Relaxed structures: P21/c XeF4(10-2) on Pm-3m BaSnO3(110)

1 cell of XeF4(10-2) on 2 of BaSnO3(110), with [010] along [1-10]; the film is strained by +3.3% and +0.8% in the plane and −1.2% along its normal. The learned potential PET-MAD placed the film on the substrate, for up to three pairs of terminations. DFT then relaxed up to 6 Å on each side of the interface, with the rest of the substrate held and the rest of the film rigid, and the same atoms of each slab alone.

The interface (14 Ba, 48 F, 42 O, 14 Sn and 12 Xe atoms), relaxed in r2SCAN+rVV10:
130
Lattice="0 5.8312 0 -8.2465 0 0 0 0 53.76" pbc="T T F"
O -6.184 4.471 6.656
O -2.061 4.471 6.656
Ba -8.245 5.684 7.665
Ba -4.122 5.684 7.665
O -8.245 2.621 7.808
O -4.122 2.621 7.808
Sn -6.183 2.974 7.906
Sn -2.06 2.974 7.906
O -6.185 1.304 9.104
O -2.061 1.304 9.104
O -6.188 4.23 9.477
O -2.065 4.23 9.477
O -4.124 0.017 10.736
O -0.001 0.017 10.736
Sn -6.185 5.826 10.74
Sn -2.062 5.826 10.74
Ba -4.126 2.889 10.786
Ba -0.003 2.889 10.786
O -6.185 1.458 12.209
O -2.062 1.458 12.209
O -6.185 4.373 12.209
O -2.062 4.373 12.209
Ba -4.123 0 13.666
Ba 0 0 13.666
Sn -6.185 2.916 13.666
O -4.123 2.916 13.666
Sn -2.062 2.916 13.666
O 0 2.916 13.666
O -6.185 1.458 15.124
O -2.062 1.458 15.124
O -6.185 4.373 15.124
O -2.062 4.373 15.124
Sn -6.185 0 16.582
O -4.123 0 16.582
Sn -2.062 0 16.582
O 0 0 16.582
Ba -4.123 2.916 16.582
Ba 0 2.916 16.582
O -6.185 1.458 18.04
O -2.062 1.458 18.04
O -6.185 4.373 18.04
O -2.062 4.373 18.04
Ba -4.123 0 19.498
Ba 0 0 19.498
Sn -6.185 2.916 19.498
O -4.123 2.916 19.498
Sn -2.062 2.916 19.498
O 0 2.916 19.498
O -6.185 1.458 20.955
O -2.062 1.458 20.955
O -6.185 4.373 20.955
O -2.062 4.373 20.955
Sn -6.181 0.004 22.413
O -4.124 0.004 22.422
Sn -2.065 0.003 22.418
Ba -4.111 2.914 22.4
Ba -0.014 2.913 22.391
O -8.244 5.796 22.403
O -6.224 1.54 23.755
O -2.023 1.455 23.86
O -2.077 4.413 23.902
O -6.161 4.502 24.002
O -4.108 2.845 25.17
Sn -6.184 2.887 25.246
O -0.006 2.947 25.238
Sn -2.062 2.928 25.293
Ba -0.019 0 25.353
Ba -4.112 0.01 25.488
F -6.221 1.198 26.434
F -2.003 1.42 26.615
O -2.139 4.478 26.732
O -6.067 3.938 26.983
F -8.189 5.675 28.036
F -4.145 2.124 28.095
Xe -1.723 4.938 28.634
Xe -5.848 2.962 28.716
F -3.538 4.494 29.233
F -7.644 3.452 29.399
F -1.887 2.268 30.131
F -6.011 5.569 30.142
F -1.28 5.319 30.532
F -5.428 2.329 30.567
F -3.717 0.429 31.628
F -7.875 1.49 31.614
Xe -1.298 2.413 32.017
Xe -5.42 5.388 32.02
F -2.964 3.352 32.473
F -7.105 4.479 32.468
F -5.459 2.341 33.428
F -1.338 5.519 33.432
F -0.692 2.566 33.876
F -4.81 5.199 33.873
F -7.249 0.422 34.834
F -3.153 1.48 34.833
Xe -4.823 2.445 35.292
Xe -0.703 5.355 35.292
F -6.502 3.401 35.736
F -2.408 4.455 35.74
F -0.718 2.341 36.71
F -4.844 5.519 36.714
F -4.198 2.566 37.158
F -0.069 5.199 37.155
F -2.508 0.422 38.116
F -6.658 1.48 38.115
Xe -0.082 2.445 38.574
Xe -4.208 5.355 38.574
F -1.761 3.401 39.018
F -5.913 4.455 39.022
F -4.223 2.341 39.992
F -0.102 5.519 39.996
F -7.703 2.566 40.44
F -3.574 5.199 40.437
F -6.054 0.479 41.439
F -1.948 1.518 41.426
Xe -3.621 2.475 41.872
Xe -7.739 5.367 41.87
F -5.286 3.435 42.321
F -1.161 4.41 42.325
F -7.7 2.337 43.271
F -3.572 5.503 43.264
F -3.028 2.62 43.765
F -7.149 5.211 43.764
F -1.323 0.537 44.688
F -5.457 1.458 44.686
Xe -7.122 2.421 45.16
Xe -2.998 5.416 45.155
F -0.534 3.405 45.599
F -4.661 4.444 45.608
F -6.524 2.458 47.023
F -2.411 5.366 47.023

The strained slab of P21/c XeF4(10-2) alone (48 F and 12 Xe atoms), relaxed in r2SCAN+rVV10:
60
Lattice="0 5.8312 0 -8.2465 0 0 0 0 33.6" pbc="T T F"
F -6.7 2.39 6.735
F -2.578 5.425 6.739
F -0.336 0.43 8.124
F -4.456 1.558 8.118
Xe -6.119 2.482 8.586
Xe -1.999 5.336 8.591
F -7.793 3.404 9.059
F -3.676 4.417 9.062
F -1.972 2.304 10.017
F -6.1 5.528 10.023
F -5.509 2.593 10.457
F -1.391 5.226 10.463
F -3.818 0.46 11.418
F -7.937 1.519 11.408
Xe -1.355 2.441 11.881
Xe -5.483 5.366 11.884
F -7.157 4.449 12.344
F -3.02 3.363 12.362
F -5.499 2.348 13.292
F -1.378 5.526 13.296
F -0.732 2.572 13.74
F -4.85 5.205 13.737
F -7.289 0.428 14.698
F -3.193 1.486 14.697
Xe -4.863 2.451 15.156
Xe -0.742 5.361 15.156
F -6.542 3.407 15.6
F -2.448 4.461 15.604
F -0.758 2.348 16.574
F -4.884 5.526 16.578
F -4.237 2.572 17.022
F -0.108 5.205 17.019
F -2.548 0.428 17.98
F -6.698 1.486 17.979
Xe -0.122 2.451 18.438
Xe -4.248 5.361 18.438
F -1.801 3.407 18.882
F -5.953 4.461 18.887
F -4.263 2.348 19.856
F -0.142 5.526 19.86
F -7.743 2.572 20.305
F -3.614 5.205 20.301
F -6.094 0.485 21.303
F -1.988 1.524 21.29
Xe -3.661 2.481 21.736
Xe -7.779 5.373 21.734
F -5.326 3.441 22.185
F -1.2 4.416 22.189
F -7.74 2.343 23.135
F -3.612 5.509 23.128
F -3.068 2.626 23.629
F -7.189 5.217 23.628
F -1.362 0.543 24.552
F -5.497 1.464 24.55
Xe -7.162 2.427 25.024
Xe -3.038 5.422 25.019
F -0.574 3.411 25.463
F -4.701 4.45 25.472
F -6.564 2.464 26.887
F -2.451 5.372 26.887
